Relaxed structures from a DFT study of Ti(NH)Br2 adsorbed on N/Ti-terminated TiN(100)

They can include metastable forms and reference structures, such as a clean host or a free molecule. Learned potentials proposed many of the starting structures, and made any amorphous part.

A slab (Br2HN49Ti49), relaxed in rev-vdW-DF2 with the first 48 atoms held:
101
Lattice="10.7848 0 0 -4.148 9.9552 0 0 0 22.5" pbc="T T F"
N 0.01 0 6
Ti 2.084 0.415 6
N 4.158 0.83 6
Ti 6.232 1.244 6
N 8.306 1.659 6
Ti -0.405 2.074 6
N 1.669 2.489 6
Ti 3.743 2.904 6
N 5.817 3.318 6
Ti 7.891 3.733 6
N -0.82 4.148 6
Ti 1.254 4.563 6
N 3.328 4.978 6
Ti 5.402 5.392 6
N 7.476 5.807 6
Ti -1.234 6.222 6
N 0.84 6.637 6
Ti 2.914 7.052 6
N 4.988 7.466 6
Ti 7.062 7.881 6
N -1.649 8.296 6
Ti 0.425 8.711 6
N 2.499 9.126 6
Ti 4.573 9.54 6
Ti 0.01 0 8.115
N 2.084 0.415 8.115
Ti 4.158 0.83 8.115
N 6.232 1.244 8.115
Ti 8.306 1.659 8.115
N -0.405 2.074 8.115
Ti 1.669 2.489 8.115
N 3.743 2.904 8.115
Ti 5.817 3.318 8.115
N 7.891 3.733 8.115
Ti -0.82 4.148 8.115
N 1.254 4.563 8.115
Ti 3.328 4.978 8.115
N 5.402 5.392 8.115
Ti 7.476 5.807 8.115
N -1.234 6.222 8.115
Ti 0.84 6.637 8.115
N 2.914 7.052 8.115
Ti 4.988 7.466 8.115
N 7.062 7.881 8.115
Ti -1.649 8.296 8.115
N 0.425 8.711 8.115
Ti 2.499 9.126 8.115
N 4.573 9.54 8.115
N 0.007 0 10.241
Ti 2.092 0.418 10.208
N 4.158 0.83 10.238
Ti 6.231 1.219 10.223
N 8.306 1.658 10.241
Ti -0.404 2.079 10.212
N 1.669 2.486 10.238
Ti 3.738 2.917 10.225
N 5.817 3.319 10.241
Ti 7.889 3.743 10.208
N -0.819 4.149 10.236
Ti 1.267 4.566 10.219
Ti 5.378 5.415 10.224
N 7.471 5.807 10.24
Ti -1.232 6.22 10.212
Ti 7.022 7.868 10.23
N -1.654 8.296 10.239
Ti 0.455 8.71 10.216
Ti 4.552 9.514 10.222
N 3.328 4.983 10.26
N 0.851 6.639 10.254
N 4.989 7.467 10.256
N 2.501 9.117 10.259
Ti 2.944 7.06 10.384
Ti 0.013 0.018 12.228
Ti 4.14 0.835 12.228
Ti 8.319 1.675 12.227
Ti 1.653 2.476 12.23
Ti 5.833 3.307 12.226
Ti -0.823 4.134 12.226
Ti 7.489 5.793 12.229
Ti 0.767 6.621 12.247
Ti -1.661 8.308 12.223
N 1.234 4.553 12.347
Ti 3.327 4.888 12.329
N 5.421 5.36 12.33
N 0.403 8.708 12.344
Ti 2.469 9.205 12.33
N 4.58 9.58 12.332
N 2.08 0.414 12.376
N 6.228 1.268 12.359
N -0.408 2.075 12.38
N 3.745 2.877 12.36
N 7.891 3.733 12.376
N -1.235 6.22 12.38
Ti 5.064 7.481 12.419
N 7.097 7.89 12.369
N 2.92 7.051 12.512
Ti 3.21 7.111 14.465
N 4.971 7.465 14.454
H 5.712 7.622 15.143
Br 2.993 4.756 15.181
Br 2.108 9.205 15.177

A slab (Br2HN49Ti49), relaxed in rev-vdW-DF2 with the first 48 atoms held:
101
Lattice="10.7848 0 0 -4.148 9.9552 0 0 0 22.5" pbc="T T F"
N 0.01 0 6
Ti 2.084 0.415 6
N 4.158 0.83 6
Ti 6.232 1.244 6
N 8.306 1.659 6
Ti -0.405 2.074 6
N 1.669 2.489 6
Ti 3.743 2.904 6
N 5.817 3.318 6
Ti 7.891 3.733 6
N -0.82 4.148 6
Ti 1.254 4.563 6
N 3.328 4.978 6
Ti 5.402 5.392 6
N 7.476 5.807 6
Ti -1.234 6.222 6
N 0.84 6.637 6
Ti 2.914 7.052 6
N 4.988 7.466 6
Ti 7.062 7.881 6
N -1.649 8.296 6
Ti 0.425 8.711 6
N 2.499 9.126 6
Ti 4.573 9.54 6
Ti 0.01 0 8.115
N 2.084 0.415 8.115
Ti 4.158 0.83 8.115
N 6.232 1.244 8.115
Ti 8.306 1.659 8.115
N -0.405 2.074 8.115
Ti 1.669 2.489 8.115
N 3.743 2.904 8.115
Ti 5.817 3.318 8.115
N 7.891 3.733 8.115
Ti -0.82 4.148 8.115
N 1.254 4.563 8.115
Ti 3.328 4.978 8.115
N 5.402 5.392 8.115
Ti 7.476 5.807 8.115
N -1.234 6.222 8.115
Ti 0.84 6.637 8.115
N 2.914 7.052 8.115
Ti 4.988 7.466 8.115
N 7.062 7.881 8.115
Ti -1.649 8.296 8.115
N 0.425 8.711 8.115
Ti 2.499 9.126 8.115
N 4.573 9.54 8.115
Ti 2.067 0.385 10.222
N 4.157 0.829 10.241
Ti 6.243 1.246 10.208
N 8.308 1.654 10.239
Ti -0.402 2.032 10.23
N 1.67 2.486 10.241
Ti 3.747 2.907 10.212
N 5.818 3.319 10.236
Ti 7.888 3.735 10.212
N -0.818 4.144 10.239
Ti 1.254 4.572 10.208
N 3.327 4.976 10.237
Ti 5.4 5.405 10.219
Ti -1.247 6.25 10.216
N 0.84 6.637 10.238
Ti 2.928 7.052 10.225
Ti 0.401 8.7 10.223
N 2.499 9.125 10.242
Ti 4.603 9.527 10.224
N 0.01 0.001 10.255
N 7.474 5.819 10.255
N 4.993 7.468 10.26
N -1.658 8.295 10.259
Ti 7.058 7.913 10.385
Ti 4.168 0.847 12.226
Ti 8.288 1.666 12.229
Ti 1.685 2.498 12.228
Ti 5.806 3.31 12.226
Ti -0.804 4.141 12.222
Ti 3.323 4.958 12.23
Ti 7.49 5.734 12.247
Ti 0.851 6.622 12.228
Ti 2.482 9.136 12.226
N 2.118 0.437 12.331
N 5.401 5.37 12.347
N -1.229 6.201 12.343
Ti 4.905 7.43 12.329
Ti -1.564 8.299 12.33
N 4.535 9.546 12.33
Ti -0.007 0.077 12.419
N 6.231 1.244 12.376
N -0.41 2.111 12.369
N 3.745 2.901 12.38
N 7.889 3.732 12.38
N 1.255 4.559 12.376
N 2.888 7.043 12.36
N 0.448 8.717 12.359
N 7.058 7.887 12.513
Ti 7.003 8.178 14.465
N -4.13 9.941 14.453
H -0.125 0.73 15.142
Br 4.913 7.071 15.18
Br -1.425 7.963 15.177

A slab (Br2HN49Ti49), relaxed in rev-vdW-DF2 with the first 48 atoms held:
101
Lattice="10.7848 0 0 -4.148 9.9552 0 0 0 22.5" pbc="T T F"
N 0.01 0 6
Ti 2.084 0.415 6
N 4.158 0.83 6
Ti 6.232 1.244 6
N 8.306 1.659 6
Ti -0.405 2.074 6
N 1.669 2.489 6
Ti 3.743 2.904 6
N 5.817 3.318 6
Ti 7.891 3.733 6
N -0.82 4.148 6
Ti 1.254 4.563 6
N 3.328 4.978 6
Ti 5.402 5.392 6
N 7.476 5.807 6
Ti -1.234 6.222 6
N 0.84 6.637 6
Ti 2.914 7.052 6
N 4.988 7.466 6
Ti 7.062 7.881 6
N -1.649 8.296 6
Ti 0.425 8.711 6
N 2.499 9.126 6
Ti 4.573 9.54 6
Ti 0.01 0 8.115
N 2.084 0.415 8.115
Ti 4.158 0.83 8.115
N 6.232 1.244 8.115
Ti 8.306 1.659 8.115
N -0.405 2.074 8.115
Ti 1.669 2.489 8.115
N 3.743 2.904 8.115
Ti 5.817 3.318 8.115
N 7.891 3.733 8.115
Ti -0.82 4.148 8.115
N 1.254 4.563 8.115
Ti 3.328 4.978 8.115
N 5.402 5.392 8.115
Ti 7.476 5.807 8.115
N -1.234 6.222 8.115
Ti 0.84 6.637 8.115
N 2.914 7.052 8.115
Ti 4.988 7.466 8.115
N 7.062 7.881 8.115
Ti -1.649 8.296 8.115
N 0.425 8.711 8.115
Ti 2.499 9.126 8.115
N 4.573 9.54 8.115
N 0.014 0.001 10.248
N 4.15 0.826 10.25
Ti 6.23 1.249 10.213
N 8.31 1.662 10.238
Ti -0.382 2.053 10.235
Ti 3.73 2.9 10.218
N 5.819 3.32 10.236
Ti 7.896 3.727 10.209
N -0.819 4.151 10.246
Ti 1.256 4.548 10.226
N 3.328 4.978 10.237
Ti 5.402 5.389 10.213
N 7.477 5.81 10.245
Ti -1.238 6.261 10.234
N 0.837 6.634 10.24
Ti 2.904 7.045 10.207
N 4.99 7.466 10.24
Ti 7.087 7.908 10.228
Ti 0.389 8.707 10.207
N 2.498 9.124 10.233
Ti 4.599 9.552 10.22
N 1.669 2.479 10.263
N -1.649 8.299 10.268
Ti 2.063 0.394 10.365
Ti 4.244 0.846 12.243
Ti 8.286 1.674 12.23
Ti 5.821 3.335 12.225
Ti -0.835 4.154 12.234
Ti 3.341 4.986 12.231
Ti 7.465 5.803 12.236
Ti 0.856 6.629 12.228
Ti 4.973 7.443 12.227
Ti 2.511 9.113 12.214
Ti 1.678 2.568 12.322
N 3.765 2.912 12.334
N 7.039 7.854 12.338
N 0.459 8.713 12.319
N 4.521 9.529 12.32
Ti 6.542 9.935 12.334
N 6.234 1.246 12.382
N -0.424 2.088 12.366
N 7.89 3.736 12.375
N 1.255 4.578 12.374
N 5.404 5.391 12.38
N -1.23 6.201 12.391
N 2.913 7.051 12.376
N 2.065 0.417 12.473
Ti -1.621 8.237 12.453
Ti 1.847 0.211 14.419
N -1.51 8.54 14.515
Br 6.126 9.784 15.057
Br 2.285 2.524 15.221
H -1.161 7.849 15.184
